Relaxed structures from a DFT study of these cases:
- the Ag-F pair (Ag on Cu's site and F on Cu's site) in Cu (Fm-3m); 108-site supercell
- Ag on Cu's site in Cu (Fm-3m); 108-site supercell
- F on Cu's site in Cu (Fm-3m); 108-site supercell

They can include metastable forms, forms that only their symmetry keeps from distorting, and reference structures, such as a clean host or a free molecule. Many lattices were held, and may come from another functional. Learned potentials proposed many of the starting structures, and made any amorphous part.

A supercell with Ag in place of Cu and F in place of Cu (1 Ag, 106 Cu and 1 F atoms), relaxed in r2SCAN:
108
Lattice="0 0 10.7158 10.7158 0 0 0 10.7158 0" pbc="T T T"
Ag 7.135 0.002 0.002
Cu 10.705 0.001 0.001
Cu 1.77 1.82 0.003
Cu 5.323 1.847 0.002
Cu 8.973 1.837 0.002
Cu 0.005 3.595 0.001
Cu 3.561 3.585 0.001
Cu 7.155 3.582 0.002
Cu 1.783 5.356 0
Cu 5.364 5.356 0.001
Cu 8.934 5.36 0.001
Cu 0.006 7.122 -0.001
Cu 3.563 7.124 0
Cu 7.156 7.134 0.001
Cu 1.76 8.889 0.003
Cu 5.333 8.864 0.003
Cu 8.973 8.881 0
Cu 1.77 0.003 1.82
Cu 5.323 0.002 1.847
Cu 8.973 0.002 1.837
Cu 0.012 1.793 1.793
Cu 3.567 1.816 1.816
Cu 7.14 1.832 1.832
Cu 1.786 3.578 1.794
Cu 5.351 3.584 1.795
Cu 8.936 3.584 1.798
Cu 0.002 5.358 1.794
Cu 3.569 5.356 1.795
Cu 7.144 5.358 1.791
Cu 1.787 7.136 1.793
Cu 5.352 7.13 1.794
Cu 8.936 7.133 1.797
Cu 0.011 8.925 1.794
Cu 3.57 8.896 1.823
Cu 7.141 8.887 1.833
Cu 0.005 0.001 3.595
Cu 3.561 0.001 3.585
Cu 7.155 0.002 3.582
Cu 1.786 1.794 3.578
Cu 5.351 1.795 3.584
Cu 8.936 1.798 3.584
Cu -0.001 3.577 3.577
Cu 3.568 3.589 3.589
Cu 7.145 3.587 3.587
Cu 1.78 5.357 3.576
Cu 5.358 5.358 3.578
Cu 8.933 5.359 3.58
Cu 0 7.139 3.576
Cu 3.568 7.126 3.587
Cu 7.145 7.13 3.587
Cu 1.786 8.922 3.577
Cu 5.353 8.923 3.585
Cu 8.936 8.922 3.584
Cu 1.783 0 5.356
Cu 5.364 0.001 5.356
Cu 8.934 0.001 5.36
Cu 0.002 1.794 5.358
Cu 3.569 1.795 5.356
Cu 7.144 1.791 5.358
Cu 1.78 3.576 5.357
Cu 5.358 3.578 5.358
Cu 8.933 3.58 5.359
Cu 3.567 5.358 5.358
Cu 7.148 5.359 5.359
Cu 10.712 5.358 5.358
Cu 1.781 7.138 5.356
Cu 5.358 7.138 5.357
Cu 8.933 7.138 5.358
Cu 0.002 8.922 5.357
Cu 3.568 8.92 5.355
Cu 7.144 8.928 5.357
Cu 0.006 -0.001 7.122
Cu 3.563 0 7.124
Cu 7.156 0.001 7.134
Cu 1.787 1.793 7.136
Cu 5.352 1.794 7.13
Cu 8.936 1.797 7.133
Cu 0 3.576 7.139
Cu 3.568 3.587 7.126
Cu 7.145 3.587 7.13
Cu 1.781 5.356 7.138
Cu 5.358 5.357 7.138
Cu 8.933 5.358 7.138
Cu -0.001 7.138 7.138
Cu 3.568 7.127 7.127
Cu 7.145 7.129 7.129
Cu 1.787 8.921 7.136
Cu 5.354 8.923 7.128
Cu 8.935 8.92 7.132
Cu 1.76 0.003 8.889
Cu 5.333 0.003 8.864
Cu 8.973 0 8.881
Cu 0.011 1.794 8.925
Cu 3.57 1.823 8.896
Cu 7.141 1.833 8.887
Cu 1.786 3.577 8.922
Cu 5.353 3.585 8.923
Cu 8.936 3.584 8.922
Cu 0.002 5.357 8.922
Cu 3.568 5.355 8.92
Cu 7.144 5.357 8.928
Cu 1.787 7.136 8.921
Cu 5.354 7.128 8.923
Cu 8.935 7.132 8.92
Cu 0.009 8.921 8.921
Cu 3.574 8.89 8.89
Cu 7.14 8.885 8.885
F 3.292 10.62 10.62
